Relaxed structures: Fm-3m LaS(100) on Pm-3m Fe4N(100)

4 cells of LaS(100) on 5 of Fe4N(100), with [01-1] along [012]; the film is strained by +2.1% and +2.1% in the plane and −0.7% along its normal. The learned potential PET-MAD placed the film on the substrate, for up to three pairs of terminations. DFT then relaxed up to 6 Å on each side of the interface, with the rest of the substrate held and the rest of the film rigid, and the same atoms of each slab alone.

The interface (80 Fe, 16 La, 20 N and 16 S atoms), relaxed in r2SCAN+rVV10:
132
Lattice="3.7894 7.5788 0 -7.5788 3.7894 0 0 0 38.4" pbc="T T F"
Fe -3.789 1.895 7.014
N -1.895 1.895 7.014
Fe 0 1.895 7.014
Fe -5.684 3.789 7.014
Fe -1.895 3.789 7.014
Fe 1.895 3.789 7.014
N -5.684 5.684 7.014
Fe -3.789 5.684 7.014
N -1.895 5.684 7.014
Fe 0 5.684 7.014
N 1.895 5.684 7.014
Fe -1.895 7.579 7.014
Fe 1.895 7.579 7.014
Fe -3.789 9.473 7.014
N -1.895 9.473 7.014
Fe 0 0 8.909
Fe -1.895 1.895 8.909
Fe -3.789 3.789 8.909
Fe 0 3.789 8.909
Fe -5.684 5.684 8.909
Fe -1.895 5.684 8.909
Fe 1.895 5.684 8.909
Fe -3.789 7.579 8.909
Fe 0 7.579 8.909
Fe -1.895 9.473 8.909
Fe -3.789 1.895 10.803
N -1.895 1.895 10.803
Fe 0 1.895 10.803
Fe -5.684 3.789 10.803
Fe -1.895 3.789 10.803
Fe 1.895 3.789 10.803
N -5.684 5.684 10.803
Fe -3.789 5.684 10.803
N -1.895 5.684 10.803
Fe 0 5.684 10.803
N 1.895 5.684 10.803
Fe -1.895 7.579 10.803
Fe 1.895 7.579 10.803
Fe -3.789 9.473 10.803
N -1.895 9.473 10.803
Fe 0 0 12.698
Fe -1.895 1.895 12.698
Fe -3.789 3.789 12.698
Fe 0 3.789 12.698
Fe -5.684 5.684 12.698
Fe -1.895 5.684 12.698
Fe 1.895 5.684 12.698
Fe -3.789 7.579 12.698
Fe 0 7.579 12.698
Fe -1.895 9.473 12.698
Fe -3.789 1.895 14.593
N -1.895 1.895 14.593
Fe 0 1.895 14.593
Fe -5.684 3.789 14.593
Fe -1.895 3.789 14.593
Fe 1.895 3.789 14.593
N -5.684 5.684 14.593
Fe -3.789 5.684 14.593
N -1.895 5.684 14.593
Fe 0 5.684 14.593
N 1.895 5.684 14.593
Fe -1.895 7.579 14.593
Fe 1.895 7.579 14.593
Fe -3.789 9.473 14.593
N -1.895 9.473 14.593
Fe -0.006 0.004 16.488
Fe -1.901 1.893 16.456
Fe -3.78 3.782 16.494
Fe -0.009 3.778 16.494
Fe -5.684 5.637 16.487
Fe -1.85 5.676 16.487
Fe 1.847 5.683 16.487
Fe -3.792 7.578 16.484
Fe 0.002 7.583 16.488
Fe -1.889 9.517 16.486
N -1.896 1.887 18.304
Fe 0.002 1.852 18.341
Fe 1.854 3.807 18.272
Fe -3.812 5.649 18.276
Fe -1.866 7.552 18.266
Fe 1.858 7.569 18.341
Fe -3.769 9.508 18.259
Fe -3.792 1.914 18.356
Fe -1.869 3.784 18.355
N -5.694 5.677 18.39
N -1.894 5.669 18.387
N 1.89 5.688 18.389
N -1.886 9.472 18.386
Fe -5.666 3.784 18.52
Fe -0.002 5.679 18.523
Fe -3.798 7.583 19.802
Fe -0.038 0.064 20.051
Fe -3.707 3.691 20.062
Fe -0.096 3.72 20.053
Fe 0.062 7.636 20.06
Fe -1.884 1.865 20.151
Fe -2.249 5.643 20.248
Fe -1.864 9.125 20.248
Fe 2.241 5.751 20.251
Fe -5.756 6.029 20.251
La -1.896 1.88 22.311
S 0.988 2.836 22.369
S -2.848 4.771 22.358
La -0.009 5.68 22.45
S 2.835 6.575 22.375
S -0.998 8.521 22.361
La -5.69 3.78 22.452
La -3.797 7.572 22.491
S -1.901 1.888 25.238
S -5.691 3.782 25.347
La -2.853 4.734 25.349
S -0.006 5.677 25.346
S -3.795 7.571 25.346
La -0.957 8.515 25.349
La 0.945 2.839 25.351
La 2.839 6.621 25.352
La -1.9 1.888 28.24
S 0.941 2.834 28.229
La -5.69 3.783 28.24
S -2.849 4.729 28.229
La -0.005 5.678 28.24
S 2.835 6.624 28.229
La -3.795 7.572 28.24
S -0.954 8.519 28.229
La 0.94 2.835 31.009
La -2.849 4.73 31.009
La 2.835 6.624 31.009
La -0.954 8.519 31.009
S -1.9 1.886 31.25
S -5.69 3.78 31.25
S -0.005 5.675 31.25
S -3.795 7.57 31.25

The strained slab of Fm-3m LaS(100) alone (16 La and 16 S atoms), relaxed in r2SCAN+rVV10:
32
Lattice="3.7894 7.5788 0 -7.5788 3.7894 0 0 0 22.4" pbc="T T F"
S 0.945 2.829 6.734
S -2.845 4.723 6.734
S 2.839 6.618 6.734
S -0.95 8.513 6.734
La -1.899 1.883 6.975
La -5.688 3.778 6.975
La -0.004 5.673 6.975
La -3.794 7.567 6.975
La 0.944 2.831 9.749
La -2.845 4.726 9.749
La 2.839 6.62 9.749
La -0.95 8.515 9.749
S -1.899 1.882 9.753
S -5.688 3.777 9.753
S -0.004 5.672 9.754
S -3.794 7.566 9.753
S 0.943 2.827 12.645
S -2.846 4.721 12.645
S 2.838 6.616 12.645
S -0.952 8.511 12.645
La -1.898 1.881 12.656
La -5.687 3.775 12.656
La -0.003 5.67 12.656
La -3.792 7.565 12.656
La 0.943 2.827 15.425
La -2.847 4.722 15.425
La 2.837 6.617 15.425
La -0.952 8.511 15.425
S -1.898 1.878 15.666
S -5.687 3.773 15.666
S -0.003 5.667 15.666
S -3.792 7.562 15.666

The interface (80 Fe, 16 La, 20 N and 16 S atoms), relaxed in r2SCAN+rVV10:
132
Lattice="3.7894 7.5788 0 -7.5788 3.7894 0 0 0 38.4" pbc="T T F"
Fe 0 0 6.797
Fe -1.895 1.895 6.797
Fe -3.789 3.789 6.797
Fe 0 3.789 6.797
Fe -5.684 5.684 6.797
Fe -1.895 5.684 6.797
Fe 1.895 5.684 6.797
Fe -3.789 7.579 6.797
Fe 0 7.579 6.797
Fe -1.895 9.473 6.797
Fe -3.789 1.895 8.692
N -1.895 1.895 8.692
Fe 0 1.895 8.692
Fe -5.684 3.789 8.692
Fe -1.895 3.789 8.692
Fe 1.895 3.789 8.692
N -5.684 5.684 8.692
Fe -3.789 5.684 8.692
N -1.895 5.684 8.692
Fe 0 5.684 8.692
N 1.895 5.684 8.692
Fe -1.895 7.579 8.692
Fe 1.895 7.579 8.692
Fe -3.789 9.473 8.692
N -1.895 9.473 8.692
Fe 0 0 10.586
Fe -1.895 1.895 10.586
Fe -3.789 3.789 10.586
Fe 0 3.789 10.586
Fe -5.684 5.684 10.586
Fe -1.895 5.684 10.586
Fe 1.895 5.684 10.586
Fe -3.789 7.579 10.586
Fe 0 7.579 10.586
Fe -1.895 9.473 10.586
Fe -3.789 1.895 12.481
N -1.895 1.895 12.481
Fe 0 1.895 12.481
Fe -5.684 3.789 12.481
Fe -1.895 3.789 12.481
Fe 1.895 3.789 12.481
N -5.684 5.684 12.481
Fe -3.789 5.684 12.481
N -1.895 5.684 12.481
Fe 0 5.684 12.481
N 1.895 5.684 12.481
Fe -1.895 7.579 12.481
Fe 1.895 7.579 12.481
Fe -3.789 9.473 12.481
N -1.895 9.473 12.481
Fe 0 0 14.376
Fe -1.895 1.895 14.376
Fe -3.789 3.789 14.376
Fe 0 3.789 14.376
Fe -5.684 5.684 14.376
Fe -1.895 5.684 14.376
Fe 1.895 5.684 14.376
Fe -3.789 7.579 14.376
Fe 0 7.579 14.376
Fe -1.895 9.473 14.376
N -1.876 1.85 16.212
Fe 0.032 1.86 16.243
Fe 1.931 7.528 16.233
Fe 0.007 9.41 16.231
Fe -5.664 3.747 16.27
Fe -1.88 3.752 16.27
N -5.662 5.645 16.267
Fe -3.78 5.63 16.251
N -1.878 5.64 16.26
N 1.921 5.644 16.268
Fe 0.023 5.652 16.254
Fe -5.654 7.548 16.259
Fe -1.887 7.527 16.253
Fe -3.758 9.438 16.281
N -1.876 9.429 16.269
Fe -1.872 1.763 18.044
Fe 0.065 3.744 18.05
Fe -3.757 7.479 18.042
Fe -3.814 3.704 18.079
Fe 0.017 7.466 18.09
Fe -3.714 11.3 18.093
Fe -5.687 5.595 18.174
Fe -1.85 5.567 18.152
Fe 1.913 5.65 18.17
Fe -1.795 9.391 18.174
Fe -1.756 3.645 19.613
Fe -5.646 7.602 19.719
Fe -3.631 9.388 19.696
Fe 0.025 1.679 19.797
Fe -3.765 1.956 19.81
Fe -3.868 5.531 19.762
Fe -1.857 7.331 19.755
Fe 1.82 7.508 19.764
N -1.874 1.8 19.972
Fe -5.68 3.685 20.229
N -1.969 5.483 20.205
Fe 0.036 5.571 20.205
N -5.697 5.708 20.218
N 2.058 5.65 20.21
N -1.816 9.232 20.224
La -2.723 4.551 22.443
La 1.05 2.631 22.498
La 2.874 6.442 22.479
La -0.879 8.396 22.476
S -5.615 3.628 22.85
S 0.069 5.503 22.844
S -3.712 7.402 22.877
S -1.815 1.711 22.965
S 1.028 2.664 25.581
S -2.767 4.558 25.563
S 2.918 6.445 25.573
S -0.875 8.346 25.573
La -1.818 1.712 25.744
La -5.609 3.61 25.728
La 0.072 5.505 25.729
La -3.71 7.396 25.723
S -1.819 1.711 28.586
La 1.024 2.659 28.597
S -5.608 3.606 28.586
La -2.765 4.554 28.597
S 0.076 5.5 28.586
La 2.919 6.449 28.597
S -3.714 7.395 28.586
La -0.87 8.343 28.597
La -1.819 1.711 31.366
La -5.609 3.606 31.366
La 0.075 5.501 31.366
La -3.714 7.395 31.366
S 1.024 2.657 31.607
S -2.765 4.551 31.607
S 2.919 6.446 31.607
S -0.87 8.341 31.607
